Relaxed surfaces of V5Mg3B12 (P-6m2)

Miller indices refer to the conventional cell with roughly a = 3.0 Å, c = 23.9 Å. A slab's termination, or an adsorbate's site, needn't be the most stable one. Unless it was free, the lattice is the bulk crystal's, which may come from another functional.

A (0001) slab (12 B, 3 Mg and 5 V atoms), relaxed in r2SCAN with the first 14 atoms held:
20
Lattice="3.0023 0 0 -1.5011 2.6 0 0 0 35.7582" pbc="T T F"
B 1.501 0.867 11.638
B 0 1.733 11.628
V 0 0 13.192
B 1.501 0.867 14.666
B 0 1.733 14.665
V 0 0 16.166
B 1.501 0.867 17.667
B 0 1.733 17.667
V 0 0 19.17
B 1.501 0.867 20.673
B 0 1.733 20.672
V 0 0 22.173
B 1.501 0.867 23.673
B 0 1.733 23.674
Mg 0 1.733 7.125
Mg 0 0 9.835
V 0 0 25.142
B 1.501 0.867 26.702
B 0 1.733 26.704
Mg 0 0 28.535

A (10-13) slab (60 B, 15 Mg and 25 V atoms), relaxed in r2SCAN with the first 38 atoms held:
100
Lattice="3.0023 0 0 1.5011 25.0261 0 0 0 26.8009" pbc="T T F"
B 3.002 13.277 11.165
V 3.002 2.439 11.259
B 1.501 16.424 11.285
Mg 1.501 11.319 11.435
Mg 3.002 8.596 11.454
B 1.501 22.673 11.511
B 1.501 0.768 11.623
V 3.002 20.974 11.866
B 3.002 16.155 12.109
B 1.501 19.276 12.221
Mg 3.002 5.603 12.297
B 3.002 0.497 12.446
V 1.501 14.483 12.473
B 1.501 3.654 12.569
B 3.002 12.728 12.809
V 3.002 23.828 12.802
B 3.002 19.006 13.044
B 1.501 22.132 13.158
B 3.002 3.375 13.39
V 1.501 17.31 13.4
B 1.501 12.467 13.636
V 1.501 1.628 13.729
B 3.002 15.614 13.756
Mg 1.501 7.786 13.925
Mg 3.002 10.509 13.906
B 3.002 21.862 13.981
B 1.501 24.984 14.093
V 1.501 20.164 14.336
B 1.501 15.345 14.58
B 3.002 18.466 14.692
Mg 1.501 4.793 14.767
V 3.002 13.673 14.944
B 3.002 24.713 14.916
B 3.002 2.844 15.04
B 1.501 11.917 15.28
V 1.501 23.018 15.273
B 1.501 18.195 15.515
B 3.002 21.321 15.628
Mg 3.002 6.749 6.88
B 1.501 20.756 7.495
B 3.002 1.965 7.607
B 1.501 5.121 7.65
V 1.501 15.98 7.751
B 3.002 14.5 7.935
V 1.501 0.443 8.017
B 3.002 20.533 7.974
B 1.501 23.795 8.242
B 3.002 4.81 8.27
B 1.501 14.072 8.645
V 1.501 18.954 8.633
Mg 1.501 9.322 8.664
B 3.002 17.268 8.737
V 1.501 3.17 8.786
Mg 3.002 12.164 8.792
B 3.002 23.417 8.913
B 3.002 1.536 9.229
V 1.501 21.813 9.423
B 1.501 16.978 9.624
Mg 1.501 6.377 9.703
B 3.002 20.089 9.743
B 1.501 1.268 10.02
V 3.002 15.282 10.044
B 3.002 4.395 10.054
B 1.501 13.533 10.319
V 1.501 24.619 10.395
B 1.501 19.821 10.58
B 3.002 22.95 10.674
B 1.501 4.16 10.887
V 3.002 18.117 10.961
V 3.002 16.521 15.846
B 1.501 2.565 15.913
V 3.002 0.836 16.14
B 3.002 11.678 16.102
B 1.501 14.813 16.218
Mg 3.002 6.947 16.534
Mg 1.501 9.692 16.498
B 1.501 21.062 16.478
B 3.002 24.197 16.517
V 3.002 19.366 16.768
B 3.002 14.559 17.051
B 1.501 17.666 17.185
B 1.501 23.903 17.31
V 1.501 12.862 17.357
Mg 3.002 3.916 17.541
B 1.501 1.976 17.591
V 3.002 22.261 17.707
B 3.002 11.207 17.848
B 3.002 17.4 18.073
V 1.501 15.684 18.176
B 3.002 1.526 18.268
B 1.501 20.674 18.261
B 1.501 10.979 18.541
V 3.002 24.968 18.542
B 3.002 14.124 18.83
B 3.002 20.235 18.891
B 1.501 23.427 18.926
V 1.501 18.705 19.05
Mg 1.501 6.438 19.172
Mg 3.002 9.342 19.347
B 1.501 13.855 19.292

A (10-12) slab (60 B, 15 Mg and 25 V atoms), relaxed in r2SCAN with the first 35 atoms held:
100
Lattice="3.0023 0 0 0 24.3414 0 0 0 27.2459" pbc="T T F"
Mg 1.501 13.581 11.634
B 1.501 21.577 11.609
V 0 1.823 11.725
B 1.501 6.432 11.845
B 0 18.461 11.814
Mg 0 10.875 11.93
B 1.501 0.172 12.251
V 1.501 16.835 12.346
V 0 4.729 12.36
B 0 21.392 12.455
B 1.501 3.104 12.892
B 0 15.122 12.858
V 1.501 19.741 12.981
Mg 0 7.983 13.071
B 0 24.329 13.097
B 1.501 6.072 13.541
B 0 18.09 13.507
V 1.501 22.675 13.623
B 0 2.918 13.738
B 1.501 14.947 13.707
B 0 21.022 14.149
Mg 0 13.026 14.174
V 1.501 1.268 14.265
B 0 5.877 14.385
B 1.501 17.905 14.354
Mg 1.501 10.319 14.47
B 0 23.958 14.791
V 1.501 4.174 14.9
V 0 16.279 14.886
B 1.501 20.836 14.995
B 0 2.549 15.432
B 1.501 14.567 15.398
V 0 19.186 15.521
Mg 1.501 7.427 15.612
B 1.501 23.773 15.637
V 0 5.689 7.538
B 0 22.417 7.473
Mg 0 8.836 7.677
B 1.501 4.179 7.83
B 0 16.288 8.037
B 0 1.022 8.117
V 1.501 20.943 8.056
B 1.501 7.014 8.4
B 0 19.296 8.448
B 0 3.815 8.503
B 1.501 16.106 8.5
V 1.501 23.793 8.584
Mg 0 14.132 8.911
Mg 1.501 11.356 9.103
B 0 22.172 9.132
V 1.501 2.271 9.185
B 1.501 18.983 9.158
B 0 6.934 9.271
B 0 0.674 9.752
V 1.501 5.244 9.876
V 0 17.463 9.864
B 1.501 21.958 9.96
B 0 3.607 10.318
B 1.501 15.702 10.265
Mg 1.501 8.532 10.409
V 0 20.313 10.498
B 1.501 0.508 10.59
B 0 6.616 10.991
B 1.501 18.684 10.964
B 0 15.496 11.126
V 0 23.229 11.13
B 1.501 3.453 11.185
B 0 5.513 16.122
B 1.501 17.555 16.062
V 0 22.121 16.116
B 1.501 2.326 16.281
B 0 14.398 16.257
V 0 0.698 16.75
B 1.501 20.502 16.656
Mg 1.501 12.468 16.842
B 0 17.4 16.928
B 1.501 5.315 16.988
Mg 0 9.756 17.159
B 1.501 23.394 17.286
V 0 3.551 17.378
V 1.501 15.758 17.373
B 0 20.335 17.494
B 0 14.063 17.975
B 1.501 2.029 18.086
V 1.501 18.738 18.061
B 0 23.181 18.114
Mg 0 6.908 18.409
B 1.501 4.915 18.749
B 0 17.192 18.74
V 1.501 21.559 18.662
B 0 1.719 18.799
B 1.501 13.981 18.852
B 0 19.988 19.13
V 1.501 0.069 19.19
B 0 4.717 19.208
B 1.501 16.828 19.415
Mg 0 12.173 19.609
V 0 15.317 19.705
B 0 22.936 19.773
Mg 1.501 9.42 19.853

A (10-12) slab (60 B, 15 Mg and 25 V atoms), relaxed in r2SCAN with the first 35 atoms held:
100
Lattice="3.0023 0 0 0 24.3414 0 0 0 27.1649" pbc="T T F"
Mg 0 13.026 11.649
B 0 21.022 11.623
V 1.501 1.268 11.739
B 1.501 17.905 11.828
B 0 5.877 11.86
Mg 1.501 10.319 11.944
B 0 23.958 12.265
V 1.501 4.174 12.374
V 0 16.279 12.36
B 1.501 20.836 12.469
B 0 2.549 12.906
B 1.501 14.567 12.873
V 0 19.186 12.996
Mg 1.501 7.427 13.086
B 1.501 23.773 13.112
B 1.501 17.534 13.522
B 0 5.516 13.555
V 0 22.12 13.637
B 0 14.391 13.721
B 1.501 2.363 13.753
Mg 1.501 12.471 14.189
B 1.501 20.467 14.163
V 0 0.712 14.279
B 1.501 5.322 14.4
B 0 17.35 14.368
Mg 0 9.764 14.484
B 1.501 23.402 14.805
V 0 3.618 14.914
V 1.501 15.724 14.9
B 0 20.281 15.009
B 1.501 1.993 15.446
B 0 14.011 15.413
V 1.501 18.63 15.536
Mg 0 6.872 15.626
B 0 23.218 15.652
V 0 17.377 7.505
B 1.501 21.885 7.479
V 1.501 5.144 7.553
Mg 1.501 8.301 7.703
B 0 3.632 7.845
B 1.501 15.915 7.822
V 0 20.45 8.032
B 1.501 0.482 8.136
B 0 6.469 8.417
B 1.501 18.732 8.355
B 1.501 3.269 8.519
B 0 15.547 8.563
V 0 23.268 8.609
Mg 1.501 13.666 8.912
Mg 0 10.847 9.116
B 1.501 21.637 9.14
V 0 1.73 9.205
B 1.501 6.385 9.286
B 0 18.523 9.273
B 1.501 0.133 9.773
V 0 4.695 9.892
V 1.501 16.88 9.851
B 0 21.413 9.967
B 1.501 3.061 10.336
B 0 15.146 10.293
Mg 0 7.986 10.43
V 1.501 19.763 10.468
B 0 24.303 10.608
B 1.501 6.066 11.008
B 0 18.112 10.984
B 1.501 14.949 11.144
V 1.501 22.681 11.143
B 0 2.901 11.201
B 1.501 4.963 16.135
B 0 16.999 16.086
V 1.501 21.566 16.13
B 0 1.775 16.299
B 1.501 13.859 16.255
B 0 19.933 16.676
V 1.501 0.143 16.762
Mg 0 11.94 16.886
B 0 4.77 17.001
B 1.501 16.828 16.957
Mg 1.501 9.22 17.136
B 0 22.837 17.297
V 1.501 3.001 17.395
V 0 15.18 17.353
B 1.501 19.784 17.509
B 1.501 13.59 18.047
B 0 1.484 18.108
V 0 18.165 18.095
B 1.501 22.625 18.122
Mg 1.501 6.405 18.434
V 0 21.005 18.673
B 1.501 1.168 18.812
B 0 4.393 18.759
B 0 13.457 18.767
B 1.501 16.517 18.772
B 1.501 19.427 19.141
B 1.501 4.206 19.213
B 0 16.282 19.247
V 0 23.856 19.202
Mg 0 9.087 19.817
Mg 1.501 11.961 19.785
B 1.501 22.386 19.781
